Relaxed structures from a DFT study of the gas-phase addition OsO4 + H2O → OsO3(OH)2

They can include metastable forms and fragments. Learned potentials proposed many of the starting structures.

A free molecule (2 H, 5 O and 1 Os atoms, singlet), relaxed in ωB97X-D3(BJ):
8
pbc="F F F"
Os -0.129 0.537 -0.263
O 0.778 -1.127 0.201
H 1.593 -1.19 -0.318
O -1.21 -0.317 1.052
H -0.856 -1.165 1.355
O -0.024 1.96 0.62
O 1.231 0.668 -1.275
O -1.383 0.634 -1.373
